Relaxed structures from a DFT study of S in place of O at the 180° domain wall on (21-30) in wurtzite ZnO

They can include metastable forms and reference structures, such as a clean host or a free molecule. Learned potentials proposed many of the starting structures, and made any amorphous part.

The defect with the wall at one place (O107SZn108), relaxed in r2SCAN+rVV10:
216
Lattice="10.3901 0 0 0 8.5351 0 -0.0003 3.0373 28.6637" pbc="T T T"
O 2.861 0.248 0.389
O 8.056 0.248 0.392
Zn 4.888 0.263 0.402
Zn 10.083 0.265 0.402
O 0.265 2.072 0.752
Zn 2.292 2.054 0.758
O 5.457 2.072 0.755
Zn 7.484 2.053 0.759
O 2.857 5.741 1.461
Zn 4.882 5.747 1.478
O 8.052 5.741 1.461
Zn 10.078 5.748 1.475
O 0.284 7.569 1.788
Zn 2.256 7.562 1.78
O 5.476 7.57 1.794
Zn 7.448 7.561 1.779
O 2.877 2.692 2.501
Zn 4.846 2.694 2.496
O 8.072 2.692 2.501
Zn 10.041 2.695 2.491
Zn 2.251 4.517 2.847
Zn 7.445 4.517 2.844
O 0.281 4.515 2.852
O 5.475 4.515 2.857
O 2.873 8.179 3.545
O 8.067 8.18 3.544
Zn 10.035 8.185 3.542
Zn 4.841 8.183 3.553
O 0.277 1.471 3.894
Zn 2.246 1.467 3.904
O 5.47 1.472 3.904
Zn 7.438 1.467 3.901
O 2.872 5.127 4.61
Zn 4.84 5.128 4.614
O 8.067 5.127 4.607
Zn 10.037 5.129 4.608
O 0.277 6.957 4.932
Zn 2.248 6.957 4.947
Zn 7.439 6.956 4.942
O 5.469 6.957 4.95
Zn 10.036 2.081 5.647
O 2.872 2.079 5.66
Zn 4.841 2.079 5.662
O 8.066 2.079 5.657
O 0.276 3.904 6.001
Zn 2.246 3.906 6.013
O 5.469 3.906 6.013
Zn 7.438 3.905 6.006
O 2.872 7.569 6.707
Zn 4.841 7.568 6.708
O 8.065 7.568 6.701
Zn 10.036 7.576 6.682
O 0.274 0.861 7.049
Zn 2.246 0.86 7.066
O 5.468 0.859 7.067
Zn 7.438 0.858 7.06
O 2.873 4.513 7.772
Zn 4.842 4.513 7.771
O 8.065 4.515 7.765
Zn 10.036 4.512 7.757
O 0.281 6.34 8.062
Zn 2.25 6.344 8.111
O 5.465 6.345 8.11
Zn 7.433 6.343 8.097
O 2.872 1.472 8.823
Zn 4.842 1.468 8.826
O 8.063 1.467 8.819
Zn 10.034 1.482 8.801
O 0.273 3.301 9.166
Zn 2.243 3.298 9.182
O 5.469 3.295 9.176
Zn 7.44 3.295 9.169
Zn 10.035 6.965 9.794
O 2.868 6.954 9.87
Zn 4.834 6.953 9.869
O 8.066 6.954 9.854
O 0.28 8.776 10.18
Zn 2.251 8.783 10.228
O 5.462 8.778 10.233
Zn 7.43 8.775 10.217
O 2.855 3.908 10.947
Zn 4.824 3.903 10.931
O 8.084 3.902 10.925
Zn 10.058 3.92 10.934
Zn 7.432 5.722 11.244
O 0.28 5.766 11.204
Zn 2.255 5.748 11.302
O 5.472 5.725 11.259
Zn 10.038 9.384 11.921
O 2.864 9.384 11.993
Zn 4.83 9.384 11.995
O 8.068 9.377 11.976
O 0.283 2.65 12.295
O 5.471 2.677 12.316
Zn 7.431 2.672 12.299
Zn 2.256 2.685 12.366
Zn 9.952 6.476 12.872
Zn 4.943 6.35 13.039
O 2.974 6.361 13.02
O 7.998 6.355 13.016
Zn 2.252 8.146 13.399
O 0.277 8.225 13.367
O 5.469 8.197 13.422
Zn 7.429 8.194 13.406
Zn 9.965 3.037 14.076
O 2.976 3.245 14.106
O 8.007 3.226 14.096
Zn 4.946 3.262 14.114
S 0.295 5.114 14.495
Zn 2.547 5.121 14.48
O 5.521 5.113 14.465
Zn 7.521 5.104 14.474
O 8.099 8.737 15.171
Zn 10.077 8.69 15.19
O 2.847 8.754 15.177
Zn 4.816 8.765 15.193
O 0.265 1.977 15.54
O 5.454 2.039 15.532
Zn 7.47 2.011 15.517
Zn 2.289 2.065 15.491
Zn 5.021 5.746 16.25
O 7.947 5.717 16.292
O 3.001 5.769 16.252
Zn 9.967 5.82 16.476
Zn 2.293 7.527 16.597
O 5.463 7.593 16.605
Zn 7.473 7.572 16.596
O 0.26 7.59 16.683
O 7.521 2.625 17.375
Zn 0.287 2.703 17.365
O 2.322 2.7 17.358
Zn 5.491 2.657 17.387
Zn 2.946 4.492 17.733
Zn 8.009 4.435 17.791
O 4.981 4.482 17.755
O 10.041 4.462 17.851
Zn 0.34 8.22 18.53
O 2.355 8.18 18.454
Zn 5.496 8.178 18.477
O 7.528 8.163 18.465
Zn 2.924 10.015 18.76
O 4.898 9.998 18.799
Zn 8.143 9.977 18.792
O 10.112 10.03 18.805
Zn 0.354 5.116 19.537
O 2.324 5.119 19.477
Zn 5.529 5.121 19.512
O 7.495 5.119 19.533
Zn 2.941 6.949 19.841
Zn 8.142 6.941 19.847
O 4.91 6.945 19.858
O 10.115 6.948 19.867
O 2.318 10.611 20.54
O 7.512 10.608 20.549
Zn 0.349 10.626 20.567
Zn 5.542 10.612 20.553
Zn 2.941 3.901 20.898
O 4.908 3.897 20.913
Zn 8.144 3.893 20.919
O 10.111 3.905 20.942
Zn 0.349 7.563 21.628
O 2.318 7.558 21.605
Zn 5.548 7.561 21.613
O 7.516 7.558 21.609
Zn 2.944 9.389 21.942
O 4.915 9.387 21.955
Zn 8.138 9.386 21.954
O 10.11 9.391 21.959
Zn 0.352 4.518 22.689
O 2.321 4.515 22.656
Zn 5.541 4.511 22.665
O 7.51 4.511 22.67
Zn 2.948 6.342 23.009
O 4.917 6.34 23.013
Zn 8.138 6.338 23.014
O 10.108 6.343 23.024
Zn 0.346 9.999 23.72
O 2.318 9.996 23.707
Zn 5.54 9.997 23.716
O 7.511 9.995 23.714
Zn 2.946 3.288 24.053
O 4.914 3.289 24.064
Zn 8.14 3.286 24.063
O 10.109 3.288 24.075
O 2.317 6.948 24.766
O 7.511 6.948 24.771
Zn 0.348 6.956 24.777
Zn 5.542 6.953 24.769
Zn 2.945 8.774 25.11
O 4.914 8.777 25.119
Zn 8.14 8.772 25.114
O 10.109 8.779 25.122
Zn 0.343 3.903 25.832
O 2.313 3.904 25.81
Zn 5.535 3.902 25.825
O 7.505 3.904 25.817
Zn 2.941 5.726 26.174
O 4.91 5.728 26.169
Zn 8.134 5.726 26.177
O 10.104 5.728 26.173
Zn 0.338 9.395 26.888
O 2.31 9.385 26.87
Zn 5.531 9.393 26.886
O 7.503 9.384 26.873
Zn 2.905 11.207 27.19
O 4.929 11.212 27.208
Zn 8.098 11.206 27.193
O 10.123 11.212 27.21
O 2.329 6.348 27.915
O 7.522 6.348 27.917
Zn 0.302 6.368 27.913
Zn 5.495 6.366 27.912
Zn 2.898 8.158 28.264
O 4.925 8.173 28.277
Zn 8.092 8.157 28.265
O 10.119 8.173 28.276

The defect with the wall at one place (O107SZn108), relaxed in r2SCAN+rVV10:
216
Lattice="10.3901 0 0 0 8.5351 0 -0.0003 3.0373 28.6637" pbc="T T T"
O 2.864 0.248 0.392
O 8.056 0.248 0.391
Zn 4.891 0.264 0.404
Zn 10.084 0.265 0.403
O 0.266 2.073 0.751
Zn 2.293 2.054 0.758
O 5.459 2.074 0.753
Zn 7.486 2.054 0.755
O 2.859 5.74 1.463
Zn 4.883 5.748 1.478
O 8.053 5.741 1.46
Zn 10.078 5.748 1.476
O 0.285 7.569 1.789
Zn 2.257 7.561 1.781
O 5.478 7.57 1.795
Zn 7.449 7.561 1.778
O 2.878 2.692 2.501
Zn 4.847 2.694 2.494
O 8.072 2.692 2.498
Zn 10.042 2.696 2.489
Zn 2.252 4.517 2.848
Zn 7.445 4.517 2.844
O 0.281 4.515 2.853
O 5.475 4.515 2.858
O 2.873 8.179 3.547
O 8.067 8.179 3.543
Zn 10.035 8.185 3.542
Zn 4.841 8.183 3.553
O 0.276 1.471 3.893
Zn 2.246 1.467 3.903
O 5.469 1.472 3.903
Zn 7.438 1.467 3.899
O 2.871 5.126 4.611
Zn 4.84 5.128 4.615
O 8.067 5.126 4.607
Zn 10.036 5.129 4.608
O 0.276 6.957 4.933
Zn 2.247 6.956 4.949
Zn 7.439 6.955 4.942
O 5.468 6.957 4.951
Zn 10.035 2.081 5.646
O 2.871 2.079 5.659
Zn 4.84 2.079 5.66
O 8.065 2.079 5.655
O 0.275 3.903 6.002
Zn 2.245 3.905 6.015
O 5.468 3.905 6.013
Zn 7.437 3.905 6.007
O 2.87 7.568 6.709
Zn 4.839 7.567 6.709
O 8.063 7.568 6.701
Zn 10.034 7.575 6.682
O 0.273 0.861 7.048
Zn 2.244 0.859 7.065
O 5.466 0.858 7.065
Zn 7.436 0.858 7.057
O 2.87 4.511 7.774
Zn 4.84 4.513 7.772
O 8.063 4.514 7.765
Zn 10.034 4.51 7.758
O 0.279 6.339 8.061
Zn 2.248 6.342 8.112
O 5.462 6.344 8.112
Zn 7.43 6.342 8.096
O 2.869 1.472 8.822
Zn 4.84 1.469 8.823
O 8.06 1.468 8.816
Zn 10.031 1.482 8.798
O 0.27 3.301 9.168
Zn 2.24 3.298 9.185
O 5.466 3.295 9.179
Zn 7.438 3.296 9.171
Zn 10.031 6.963 9.793
O 2.864 6.95 9.873
Zn 4.83 6.952 9.87
O 8.062 6.953 9.853
O 0.276 8.774 10.175
Zn 2.247 8.781 10.224
O 5.458 8.777 10.229
Zn 7.426 8.775 10.212
Zn 4.819 3.903 10.933
O 8.081 3.904 10.927
Zn 10.055 3.919 10.937
O 2.85 3.905 10.951
Zn 7.427 5.723 11.244
O 0.277 5.766 11.204
Zn 2.251 5.745 11.306
O 5.466 5.725 11.264
Zn 10.034 9.383 11.916
O 2.858 9.381 11.989
Zn 4.823 9.385 11.987
O 8.064 9.381 11.968
O 0.279 2.647 12.297
O 5.466 2.676 12.319
Zn 7.428 2.673 12.304
Zn 2.252 2.681 12.372
Zn 9.945 6.472 12.872
Zn 4.94 6.349 13.047
O 2.969 6.355 13.029
O 7.988 6.36 13.016
Zn 2.246 8.144 13.394
O 0.271 8.224 13.363
O 5.464 8.202 13.416
Zn 7.425 8.204 13.401
Zn 9.951 3.037 14.072
O 2.972 3.232 14.113
O 7.994 3.224 14.102
Zn 4.942 3.263 14.111
S 0.281 5.115 14.496
Zn 2.534 5.106 14.476
O 5.506 5.117 14.479
Zn 7.507 5.105 14.468
O 2.844 8.748 15.171
Zn 10.063 8.678 15.184
Zn 4.812 8.768 15.182
O 8.087 8.752 15.164
O 0.279 1.974 15.547
Zn 2.251 2.06 15.518
O 5.474 2.045 15.554
Zn 7.438 2.027 15.562
O 2.972 5.73 16.287
Zn 4.942 5.734 16.276
O 7.988 5.724 16.288
Zn 9.939 5.785 16.516
Zn 2.28 7.524 16.579
O 5.447 7.582 16.587
Zn 7.456 7.574 16.569
O 0.25 7.576 16.669
O 2.832 2.688 17.276
Zn 4.859 2.701 17.276
O 8.079 2.67 17.28
Zn 10.111 2.692 17.269
Zn 2.288 4.511 17.643
O 5.454 4.49 17.679
Zn 7.466 4.451 17.672
O 0.257 4.486 17.755
O 2.352 8.165 18.442
O 7.524 8.169 18.44
Zn 0.334 8.214 18.511
Zn 5.491 8.192 18.452
Zn 2.891 9.983 18.801
O 4.918 9.999 18.802
Zn 8.113 9.97 18.81
O 10.133 10.014 18.824
O 2.357 5.125 19.515
Zn 5.502 5.13 19.534
O 7.531 5.119 19.515
Zn 0.34 5.128 19.598
Zn 2.951 6.947 19.836
Zn 8.134 6.941 19.825
O 4.923 6.957 19.847
O 10.11 6.953 19.865
Zn 5.542 10.611 20.541
O 7.513 10.609 20.549
Zn 0.349 10.624 20.567
O 2.319 10.611 20.554
Zn 2.952 3.899 20.903
O 4.92 3.898 20.916
Zn 8.136 3.9 20.904
O 10.105 3.898 20.954
Zn 0.353 7.571 21.623
O 2.323 7.563 21.601
Zn 5.554 7.569 21.607
O 7.522 7.561 21.596
Zn 2.952 9.387 21.956
O 4.921 9.393 21.955
Zn 8.143 9.387 21.954
O 10.113 9.394 21.967
Zn 0.357 4.518 22.698
O 2.325 4.513 22.663
Zn 5.548 4.515 22.671
O 7.515 4.513 22.666
Zn 2.95 6.342 23.004
O 4.92 6.344 23.005
Zn 8.143 6.341 23.002
O 10.114 6.345 23.018
Zn 0.35 10 23.725
O 2.322 9.998 23.714
Zn 5.545 10 23.716
O 7.516 9.997 23.713
Zn 2.951 3.289 24.06
O 4.919 3.291 24.066
Zn 8.144 3.289 24.06
O 10.112 3.288 24.08
O 2.321 6.948 24.763
O 7.515 6.948 24.762
Zn 0.352 6.957 24.773
Zn 5.546 6.954 24.763
Zn 2.95 8.772 25.114
O 4.918 8.778 25.119
Zn 8.143 8.772 25.113
O 10.112 8.778 25.125
Zn 0.346 3.904 25.837
O 2.316 3.905 25.816
Zn 5.54 3.904 25.827
O 7.509 3.905 25.815
Zn 2.944 5.728 26.173
O 4.913 5.731 26.166
Zn 8.137 5.728 26.171
O 10.107 5.73 26.17
Zn 0.34 9.394 26.89
O 2.313 9.384 26.873
Zn 5.534 9.393 26.886
O 7.506 9.384 26.871
Zn 2.908 11.206 27.193
O 4.932 11.213 27.209
Zn 8.101 11.206 27.191
O 10.125 11.211 27.212
O 2.332 6.348 27.914
O 7.524 6.348 27.913
Zn 0.304 6.368 27.911
Zn 5.497 6.368 27.909
Zn 2.9 8.157 28.267
O 4.928 8.174 28.278
Zn 8.094 8.157 28.264
O 10.121 8.172 28.277
